Relaxed structures: Be2YN2Br

Films of Be2YN2Br with (11-20) faces were cut to different thicknesses. Each has the bulk's composition, and bare surfaces. Indices refer to the conventional cell of the ordered crystal (P-6m2). The in-plane lattice was held at the bulk's, and all atoms relaxed.

The (11-20) surface of Be2YN2Br (P-6m2), 4.7 Å film, relaxed in PBE (Quantum ESPRESSO) (doubtful: the cells may differ in a second way, such as a distortion that only some of them made, so their differences needn't come from the stated change):
18
Lattice="8.8072 0 0 0 5.4374 0 0 0 16.1396" pbc="T T F"
Br 0 2.836 5.685
Y 4.404 5.095 6.052
N 2.851 0.932 6.679
N 5.956 0.932 6.679
Be 1.973 2.323 6.902
Be 6.834 2.323 6.902
Br 0 0.324 8.07
Y 4.404 2.064 8.07
N 2.526 3.526 8.07
N 6.281 3.526 8.07
Be 2.258 5.307 8.07
Be 6.55 5.307 8.07
Be 1.973 2.323 9.237
Be 6.834 2.323 9.237
N 2.851 0.932 9.461
N 5.956 0.932 9.461
Y 4.404 5.095 10.088
Br 0 2.836 10.455

The (11-20) surface of Be2YN2Br (P-6m2), 6.3 Å film, relaxed in PBE (Quantum ESPRESSO) (doubtful: the cells may differ in a second way, such as a distortion that only some of them made, so their differences needn't come from the stated change):
24
Lattice="8.8072 0 0 0 5.4374 0 0 0 17.7094" pbc="T T F"
Br 0 2.411 5.217
Y 4.404 5.139 5.685
Be 2.07 2.417 6.337
Be 6.738 2.417 6.337
N 2.852 1.058 6.638
N 5.955 1.058 6.638
N 2.853 3.779 6.629
N 5.954 3.779 6.629
Be 2.056 5.135 6.889
Be 6.752 5.135 6.889
Y 4.404 2.42 7.583
Br 0 5.127 7.74
Br 0 2.408 9.969
Y 4.404 5.138 10.127
Be 2.056 2.417 10.82
Be 6.752 2.417 10.82
N 2.853 1.06 11.081
N 5.954 1.06 11.081
N 2.852 3.776 11.071
N 5.955 3.776 11.071
Be 2.07 5.136 11.372
Be 6.738 5.136 11.372
Y 4.404 2.42 12.024
Br 0 5.13 12.492

The (11-20) surface of Be2YN2Br (P-6m2), 7.8 Å film, relaxed in PBE (Quantum ESPRESSO) (doubtful: the cells may differ in a second way, such as a distortion that only some of them made, so their differences needn't come from the stated change):
30
Lattice="8.8072 0 0 0 5.4374 0 0 0 19.2792" pbc="T T F"
Br 0 2.747 5.74
Y 4.404 5 6.168
N 2.857 0.939 6.767
N 5.95 0.939 6.767
Be 1.988 2.377 7.046
Be 6.819 2.377 7.046
Br 0 0.062 7.703
Y 4.404 1.948 8.059
N 2.747 3.618 8.061
N 6.06 3.618 8.061
Be 2.212 5.398 8.102
Be 6.595 5.398 8.102
N 2.818 0.898 9.64
N 5.989 0.898 9.64
Be 2.205 2.656 9.64
Be 6.602 2.656 9.64
Br 0 2.813 9.64
Y 4.404 4.606 9.64
Y 4.404 1.948 11.221
N 2.747 3.618 11.218
N 6.06 3.618 11.218
Be 2.212 5.398 11.177
Be 6.595 5.398 11.177
Br 0 0.062 11.576
Be 1.988 2.377 12.233
Be 6.819 2.377 12.233
N 2.857 0.939 12.512
N 5.95 0.939 12.512
Y 4.404 5 13.111
Br 0 2.747 13.539

The (11-20) surface of Be2YN2Br (P-6m2), 9.4 Å film, relaxed in PBE (Quantum ESPRESSO) (doubtful: the cells may differ in a second way, such as a distortion that only some of them made, so their differences needn't come from the stated change):
36
Lattice="8.8072 0 0 0 5.4374 0 0 0 20.849" pbc="T T F"
Br 0 2.473 4.739
Y 4.404 5.064 5.212
Be 2.071 2.392 5.872
Be 6.736 2.392 5.872
N 2.858 1.017 6.089
N 5.949 1.017 6.089
N 2.855 3.739 6.244
N 5.953 3.739 6.244
Be 2.057 5.111 6.409
Be 6.75 5.111 6.409
Y 4.404 2.329 7.122
Br 0 5.239 7.205
Br 0 2.537 9.3
Y 4.404 5.085 9.46
Be 2.049 2.473 10.191
Be 6.758 2.473 10.191
N 2.863 1.091 10.278
N 5.944 1.091 10.278
N 2.863 3.81 10.571
N 5.944 3.81 10.571
Be 2.049 5.192 10.658
Be 6.758 5.192 10.658
Y 4.404 2.367 11.388
Br 0 5.256 11.549
Br 0 2.521 13.644
Y 4.404 5.048 13.727
Be 2.057 2.393 14.44
Be 6.75 2.393 14.44
N 2.855 1.02 14.605
N 5.953 1.02 14.605
N 2.858 3.735 14.76
N 5.949 3.735 14.76
Be 2.071 5.11 14.977
Be 6.736 5.11 14.977
Y 4.404 2.345 15.637
Br 0 5.192 16.11
